Relaxed surfaces of PtIrP4 (P21/c)

Miller indices refer to the conventional cell with roughly a = 11.1 Å, b = 5.8 Å, c = 5.8 Å, beta = 94.7°. A slab's termination, or an adsorbate's site, needn't be the most stable one. Unless it was free, the lattice is the bulk crystal's, which may come from another functional.

A (100) slab (4 Ir, 16 P and 4 Pt atoms), relaxed in r2SCAN with the first 12 atoms held:
24
Lattice="5.7736 0 0 0 5.7888 0 0 0 23.8141" pbc="T T F"
P 0.726 0.96 9.873
P 2.161 3.854 9.873
Ir 2.891 0.24 10.268
Ir 5.77 3.135 10.268
P 3.554 2.493 10.904
P 5.107 5.387 10.904
P 0.631 2.47 12.544
P 2.256 5.364 12.544
Pt 5.772 0.183 13.141
Pt 2.889 3.078 13.141
P 3.55 0.864 13.751
P 5.11 3.758 13.751
P 2.191 2.353 7.274
P 0.695 5.247 7.274
Ir 0.056 1.56 7.833
Ir 2.831 4.454 7.833
P 3.617 0.871 8.012
P 5.043 3.766 8.012
P 0.663 0.254 15.528
P 2.224 3.148 15.528
Pt 2.932 0.884 15.936
Pt 5.728 3.778 15.936
P 5.099 1.638 16.543
P 3.561 4.532 16.543

A (100) slab (4 Ir, 16 P and 4 Pt atoms), relaxed in r2SCAN:
24
Lattice="5.7736 0 0 0 5.7888 0 0 0 23.7577" pbc="T T F"
P 0.713 0.833 7.2
P 2.173 3.728 7.2
Pt 2.839 1.592 7.902
Pt 0.047 4.486 7.902
P 5.152 2.2 8.302
P 3.509 5.094 8.302
P 2.216 2.376 9.995
P 0.671 5.27 9.995
Ir 5.766 1.712 10.632
Ir 2.895 4.606 10.632
P 3.608 0.995 11.011
P 5.053 3.889 11.011
P 0.721 0.985 12.746
P 2.166 3.879 12.746
Ir 2.879 0.268 13.126
Ir 0.008 3.162 13.126
P 3.557 2.498 13.763
P 5.103 5.393 13.763
P 0.622 2.675 15.456
P 2.265 5.569 15.456
Pt 5.726 0.388 15.856
Pt 2.934 3.282 15.856
P 3.6 1.147 16.558
P 5.06 4.041 16.558

A (001) slab (8 Ir, 32 P and 8 Pt atoms), relaxed in r2SCAN:
48
Lattice="5.7736 0 0 0 11.1712 0 0 0 25.4416" pbc="T T F"
P 0.704 2.574 7.488
P 3.612 3.988 7.487
Ir 5.733 4.705 7.92
Pt 2.841 1.855 8.061
P 2.167 10.792 8.173
P 2.144 5.359 8.299
P 5.032 6.854 8.366
P 5.088 1.259 8.547
Pt 0.042 10.236 8.985
Ir 2.939 7.406 9.089
P 3.535 9.646 9.454
P 0.69 8.024 9.571
P 5.115 4.23 10.106
P 2.25 2.616 10.212
Ir 2.906 4.869 10.712
Pt 5.77 2.01 10.818
P 0.71 10.94 11.085
P 3.626 7.016 11.19
P 0.757 5.365 11.349
P 3.555 1.453 11.506
Pt 2.914 10.353 11.76
Ir 0.023 7.492 11.91
P 5.157 9.777 12.38
P 2.248 8.158 12.488
P 3.526 4.435 12.954
P 0.617 2.816 13.061
Ir 5.75 5.101 13.532
Pt 2.859 2.24 13.681
P 2.219 11.14 13.936
P 5.017 7.228 14.093
P 2.147 5.576 14.251
P 5.063 1.653 14.357
Pt 0.003 10.583 14.624
Ir 2.867 7.724 14.73
P 3.524 9.976 15.229
P 0.659 8.363 15.335
P 5.083 4.569 15.871
P 2.238 2.947 15.987
Ir 2.834 5.187 16.353
Pt 5.731 2.357 16.457
P 0.686 0.163 16.894
P 0.741 5.739 17.076
P 3.629 7.234 17.143
P 3.606 1.801 17.269
Pt 2.932 10.738 17.381
Ir 0.041 7.887 17.522
P 2.162 8.605 17.955
P 5.069 10.019 17.954

A (010) slab (8 Ir, 32 P and 8 Pt atoms), relaxed in r2SCAN:
48
Lattice="5.7888 0 0 -0.9144 11.1337 0 0 0 24.4316" pbc="T T F"
P 3.835 6.391 7.076
P 3.99 0.771 7.288
P 2.439 3.59 7.277
P -0.456 8.985 7.274
Ir 4.598 4.386 7.978
Ir 0.174 6.799 7.996
Pt 3.122 9.688 8.037
Pt 1.845 1.468 8.06
P 5.291 2.067 8.464
P 2.48 7.41 8.483
P 0.824 10.255 8.51
P 1.047 4.714 8.57
P 3.913 4.749 10.037
P -0.39 7.458 10.081
P 3.758 10.323 10.136
P 2.405 2.093 10.186
Pt 4.703 1.491 10.782
Ir 1.738 4.354 10.788
Ir 3.139 6.823 10.76
Pt 0.193 9.691 10.771
P 1.117 0.86 11.432
P 5.292 3.723 11.422
P 2.469 9.084 11.381
P 0.968 6.432 11.494
P 3.862 6.432 12.938
P 4.012 0.86 12.999
P 2.397 3.723 13.01
P -0.425 9.084 13.05
Pt 1.809 1.491 13.649
Ir 4.632 4.354 13.643
Ir 0.245 6.823 13.672
Pt 3.087 9.691 13.66
P 5.299 2.093 14.245
P 0.863 10.323 14.295
P 1.018 4.749 14.395
P 2.505 7.458 14.35
P 3.941 4.714 15.862
P -0.415 7.41 15.949
P 3.718 10.255 15.922
P 2.397 2.067 15.967
Pt 4.739 1.468 16.371
Ir 3.068 6.799 16.435
Pt 0.227 9.688 16.394
Ir 1.704 4.386 16.453
P 1.096 0.771 17.143
P 5.334 3.59 17.155
P 2.438 8.985 17.157
P 0.94 6.391 17.355

A (10-2) slab (16 Ir, 64 P and 16 Pt atoms), relaxed in r2SCAN:
96
Lattice="5.7736 0 0 0 22.6168 0 0 0 25.3645" pbc="T T F"
P 3.566 5.604 7.201
P 5.095 16.912 7.201
P 0.734 9.87 7.937
P 2.153 21.178 7.937
P 0.67 1.589 8.042
P 2.217 12.897 8.042
P 3.581 3.36 8.102
Ir 5.639 6.363 8.132
P 5.08 14.669 8.102
Ir 3.022 17.672 8.132
Pt 2.787 0.747 8.404
Pt 0.099 12.055 8.404
Pt 2.87 9.104 8.61
Pt 0.016 20.412 8.61
P 5.046 0.049 8.749
P 2.194 6.718 8.656
P 3.615 11.358 8.749
P 0.693 18.026 8.656
P 5.154 8.443 8.928
P 3.507 19.751 8.928
Ir 5.742 3.538 8.981
Ir 2.918 14.846 8.981
P 2.146 3.909 9.644
P 0.741 15.218 9.644
P 5.036 5.484 10.045
P 3.624 16.793 10.045
P 2.249 0.965 10.686
P 0.638 12.274 10.686
P 2.19 9.284 10.826
P 0.696 20.593 10.826
Ir 2.853 5.772 10.852
Ir 0.034 17.08 10.852
P 5.088 2.552 10.973
P 3.573 13.86 10.973
Pt 5.767 0.216 11.139
Pt 2.893 11.525 11.139
Pt 5.758 8.556 11.363
Pt 2.903 19.865 11.363
P 0.643 6.253 11.562
P 2.244 17.562 11.562
Ir 2.872 3.06 11.717
P 5.105 10.824 11.688
Ir 0.015 14.368 11.717
P 3.556 22.133 11.688
P 3.506 7.856 11.834
P 5.155 19.165 11.834
P 0.707 3.316 12.484
P 2.18 14.625 12.484
P 3.594 4.952 12.88
P 5.067 16.26 12.88
P 0.619 0.411 13.53
P 2.268 11.72 13.53
Ir 5.759 5.208 13.647
Ir 2.902 16.516 13.647
P 0.669 8.752 13.676
P 2.218 20.06 13.676
P 3.529 2.015 13.802
P 5.131 13.323 13.802
Pt 0.016 11.02 14.001
Pt 2.871 22.328 14.001
Pt 2.88 8.052 14.225
Pt 0.006 19.36 14.225
P 2.201 5.716 14.391
P 0.686 17.024 14.391
Ir 5.74 2.496 14.512
P 3.583 10.292 14.538
Ir 2.921 13.804 14.512
P 5.077 21.6 14.538
P 5.136 7.303 14.678
P 3.525 18.611 14.678
P 2.149 2.784 15.319
P 0.737 14.092 15.319
P 5.032 4.358 15.721
P 3.628 15.667 15.721
Ir 2.855 4.73 16.384
P 0.62 11.133 16.437
Ir 0.031 16.039 16.384
P 2.267 22.441 16.437
P 2.159 8.219 16.616
P 0.728 19.527 16.616
P 5.081 1.55 16.708
P 3.58 12.858 16.708
Pt 2.903 10.473 16.754
Pt 5.757 21.781 16.754
Pt 5.674 7.521 16.96
Pt 2.986 18.83 16.96
Ir 2.752 1.905 17.232
Ir 0.135 13.213 17.232
P 0.694 4.907 17.262
P 3.557 6.679 17.322
P 2.193 16.216 17.262
P 5.104 17.987 17.322
P 5.04 9.706 17.427
P 3.62 21.015 17.427
P 0.679 2.664 18.164
P 2.208 13.973 18.164
